Relaxed structures: Sr(001) on Nb2C(01−12) (anti-CdI2 structure)

The metal film is strained to fit the substrate, and the learned potential PET-MAD placed it. DFT then relaxed the substrate's upper half and the film's two nearest planes, with the rest of the film rigid.

The interface (30 C, 60 Nb and 28 Sr atoms), relaxed in r2SCAN+rVV10:
118
Lattice="-6.2539 0 0 -3.1269 -22.0557 0 0 0 30.23" pbc="T T F"
Nb -7.816 -16.626 5.5
Nb -4.689 -16.626 5.5
Nb -4.689 -9.274 5.5
Nb -1.562 -9.274 5.5
Nb -4.689 -1.923 5.5
Nb -1.562 -1.923 5.5
C -6.252 -18.112 5.636
C -3.125 -18.112 5.636
C -6.252 -10.76 5.636
C -3.125 -10.76 5.636
C -6.252 -3.408 5.636
C -3.125 -3.408 5.636
Nb -7.815 -19.548 6.082
Nb -4.688 -19.548 6.082
Nb -7.815 -12.197 6.082
Nb -4.688 -12.197 6.082
Nb -4.688 -4.845 6.082
Nb -1.561 -4.845 6.082
Nb -6.253 -21.914 7.195
Nb -3.126 -21.914 7.195
Nb -6.253 -14.562 7.195
Nb -3.126 -14.562 7.195
Nb -6.253 -7.21 7.195
Nb -3.126 -7.21 7.195
C -7.817 -16.074 7.532
C -4.69 -16.074 7.532
C -4.69 -8.722 7.532
C -1.563 -8.722 7.532
C -4.69 -1.37 7.532
C -1.563 -1.37 7.532
Nb -6.253 -17.568 7.851
Nb -3.127 -17.568 7.851
Nb -6.253 -10.216 7.851
Nb -3.127 -10.216 7.851
Nb -6.254 -2.864 7.851
Nb -3.127 -2.864 7.851
Nb -7.817 -19.919 9.018
Nb -4.69 -19.919 9.018
Nb -7.817 -12.567 9.018
Nb -4.69 -12.567 9.018
Nb -4.69 -5.215 9.018
Nb -1.563 -5.215 9.018
C -6.254 -21.428 9.327
C -3.127 -21.428 9.327
C -6.254 -14.076 9.327
C -3.127 -14.076 9.327
C -6.254 -6.724 9.327
C -3.127 -6.724 9.327
Nb -7.816 -15.576 9.648
Nb -4.692 -15.576 9.648
Nb -4.691 -8.223 9.646
Nb -1.563 -8.224 9.646
Nb -4.69 -0.873 9.646
Nb -1.564 -0.873 9.646
Nb -6.257 -17.94 10.786
Nb -3.13 -17.93 10.808
Nb -6.258 -10.582 10.765
Nb -3.131 -10.577 10.826
Nb -6.257 -3.231 10.769
Nb -3.13 -3.226 10.824
C -7.82 -19.429 11.116
C -4.691 -19.428 11.116
C -7.819 -12.071 11.122
C -4.693 -12.071 11.123
C -4.694 -4.721 11.116
C -1.563 -4.721 11.116
Nb -6.255 -20.927 11.47
Nb -3.128 -20.929 11.465
Nb -6.255 -13.565 11.476
Nb -3.128 -13.573 11.476
Nb -6.255 -6.214 11.473
Nb -3.128 -6.218 11.464
Nb -7.805 -15.939 12.539
Nb -4.711 -15.939 12.541
Nb -4.698 -8.566 12.532
Nb -1.565 -8.565 12.532
Nb -4.69 -1.235 12.531
Nb -1.572 -1.235 12.532
C -3.13 -17.354 13.007
C -6.258 -10.01 12.964
C -3.131 -9.993 13.045
C -6.257 -2.667 12.981
C -3.131 -2.668 13.048
C -6.257 -17.394 13.052
Nb -7.847 -18.853 13.159
Nb -4.666 -18.853 13.158
Nb -7.807 -11.469 13.168
Nb -4.708 -11.468 13.169
Nb -4.713 -4.144 13.167
Nb -1.546 -4.145 13.167
Sr -3.124 -21.548 15.122
Sr -6.252 -13.808 15.127
Sr -6.25 -6.613 15.135
Sr -3.123 -16.299 15.537
Sr -3.12 -9.513 15.635
Sr -3.12 -2.48 15.684
Sr -6.25 -18.697 16.08
Sr -3.118 -12.778 18.373
Sr -3.117 -6.241 18.405
Sr -6.244 -9.594 18.528
Sr -6.244 -3.148 18.473
Sr -3.119 -18.983 18.727
Sr -6.244 -22.006 18.765
Sr -6.244 -15.803 18.801
Sr -6.242 -18.959 21.53
Sr -3.116 -15.809 21.53
Sr -6.242 -12.658 21.53
Sr -3.116 -9.507 21.53
Sr -6.242 -6.356 21.53
Sr -3.116 -3.205 21.53
Sr -6.242 -0.055 21.53
Sr -3.116 -18.959 24.563
Sr -6.243 -15.809 24.563
Sr -3.116 -12.658 24.563
Sr -6.242 -9.507 24.563
Sr -3.116 -6.356 24.563
Sr -6.242 -3.205 24.563
Sr -3.116 -0.055 24.563

The strained film alone (28 Sr atoms), relaxed in r2SCAN+rVV10:
28
Lattice="-6.2539 0 0 -3.1269 -22.0557 0 0 0 30.23" pbc="T T F"
Sr -6.243 -12.711 15.742
Sr -6.243 -18.917 15.786
Sr -3.115 -15.799 15.802
Sr -3.115 -9.501 15.776
Sr -6.242 -6.333 15.772
Sr -3.116 -3.221 15.775
Sr -6.242 -0.056 15.784
Sr -6.243 -15.796 18.645
Sr -3.115 -12.642 18.642
Sr -6.242 -9.497 18.643
Sr -3.116 -6.359 18.639
Sr -6.243 -3.219 18.628
Sr -3.116 -0.051 18.619
Sr -3.115 -18.947 18.651
Sr -6.242 -18.959 21.53
Sr -3.116 -15.809 21.53
Sr -6.242 -12.658 21.53
Sr -3.116 -9.507 21.53
Sr -6.242 -6.356 21.53
Sr -3.116 -3.205 21.53
Sr -6.242 -0.055 21.53
Sr -3.116 -18.959 24.563
Sr -6.243 -15.809 24.563
Sr -3.116 -12.658 24.563
Sr -6.242 -9.507 24.563
Sr -3.116 -6.356 24.563
Sr -6.242 -3.205 24.563
Sr -3.116 -0.055 24.563

The substrate's slab alone (30 C and 60 Nb atoms), relaxed in r2SCAN+rVV10:
90
Lattice="-6.2539 0 0 -3.1269 -22.0557 0 0 0 30.23" pbc="T T F"
Nb -7.816 -16.626 5.5
Nb -4.689 -16.626 5.5
Nb -4.689 -9.274 5.5
Nb -1.562 -9.274 5.5
Nb -4.689 -1.923 5.5
Nb -1.562 -1.923 5.5
C -6.252 -18.112 5.636
C -3.125 -18.112 5.636
C -6.252 -10.76 5.636
C -3.125 -10.76 5.636
C -6.252 -3.408 5.636
C -3.125 -3.408 5.636
Nb -7.815 -19.548 6.082
Nb -4.688 -19.548 6.082
Nb -7.815 -12.197 6.082
Nb -4.688 -12.197 6.082
Nb -4.688 -4.845 6.082
Nb -1.561 -4.845 6.082
Nb -6.253 -21.914 7.195
Nb -3.126 -21.914 7.195
Nb -6.253 -14.562 7.195
Nb -3.126 -14.562 7.195
Nb -6.253 -7.21 7.195
Nb -3.126 -7.21 7.195
C -7.817 -16.074 7.532
C -4.69 -16.074 7.532
C -4.69 -8.722 7.532
C -1.563 -8.722 7.532
C -4.69 -1.37 7.532
C -1.563 -1.37 7.532
Nb -6.253 -17.568 7.851
Nb -3.127 -17.568 7.851
Nb -6.253 -10.216 7.851
Nb -3.127 -10.216 7.851
Nb -6.254 -2.864 7.851
Nb -3.127 -2.864 7.851
Nb -7.817 -19.919 9.018
Nb -4.69 -19.919 9.018
Nb -7.817 -12.567 9.018
Nb -4.69 -12.567 9.018
Nb -4.69 -5.215 9.018
Nb -1.563 -5.215 9.018
C -6.254 -21.428 9.327
C -3.127 -21.428 9.327
C -6.254 -14.076 9.327
C -3.127 -14.076 9.327
C -6.254 -6.724 9.327
C -3.127 -6.724 9.327
Nb -7.818 -15.579 9.643
Nb -4.691 -15.579 9.643
Nb -4.691 -8.227 9.643
Nb -1.564 -8.227 9.643
Nb -4.691 -0.875 9.643
Nb -1.564 -0.875 9.643
Nb -6.258 -17.936 10.804
Nb -3.131 -17.936 10.804
Nb -6.258 -10.584 10.804
Nb -3.131 -10.584 10.804
Nb -6.258 -3.232 10.804
Nb -3.131 -3.232 10.804
C -7.82 -19.428 11.12
C -4.693 -19.428 11.12
C -7.82 -12.076 11.12
C -4.693 -12.076 11.12
C -4.693 -4.724 11.12
C -1.566 -4.724 11.12
Nb -6.256 -20.939 11.463
Nb -3.129 -20.939 11.463
Nb -6.256 -13.587 11.463
Nb -3.129 -13.587 11.463
Nb -6.256 -6.236 11.463
Nb -3.129 -6.236 11.463
Nb -7.822 -15.953 12.573
Nb -4.695 -15.953 12.573
Nb -4.695 -8.601 12.573
Nb -1.569 -8.601 12.573
Nb -4.696 -1.249 12.573
Nb -1.569 -1.249 12.573
C -6.259 -17.392 13.021
C -3.132 -17.392 13.021
C -6.259 -10.04 13.021
C -3.132 -10.04 13.021
C -6.259 -2.689 13.021
C -3.132 -2.689 13.021
Nb -7.822 -18.877 13.153
Nb -4.695 -18.877 13.153
Nb -7.822 -11.525 13.153
Nb -4.695 -11.525 13.153
Nb -4.695 -4.173 13.153
Nb -1.568 -4.173 13.153

The strained film alone (28 Sr atoms), relaxed in r2SCAN+rVV10:
28
Lattice="-6.2539 0 0 -3.1269 -22.0557 0 0 0 30.23" pbc="T T F"
Sr -6.07 -19.243 15.509
Sr -2.943 -16.092 15.509
Sr -6.07 -12.941 15.509
Sr -2.943 -9.79 15.509
Sr -6.07 -6.639 15.509
Sr -2.943 -3.488 15.509
Sr -6.07 -0.338 15.509
Sr -2.946 -19.244 18.395
Sr -6.073 -16.094 18.395
Sr -2.946 -12.943 18.395
Sr -6.073 -9.792 18.395
Sr -2.946 -6.641 18.395
Sr -6.073 -3.49 18.395
Sr -2.946 -0.34 18.395
Sr -6.075 -19.24 21.365
Sr -2.948 -16.09 21.365
Sr -6.075 -12.939 21.365
Sr -2.948 -9.788 21.365
Sr -6.075 -6.637 21.365
Sr -2.948 -3.486 21.365
Sr -6.075 -0.336 21.365
Sr -2.948 -19.24 24.398
Sr -6.075 -16.09 24.398
Sr -2.948 -12.939 24.398
Sr -6.075 -9.788 24.398
Sr -2.948 -6.637 24.398
Sr -6.075 -3.486 24.398
Sr -2.948 -0.336 24.398
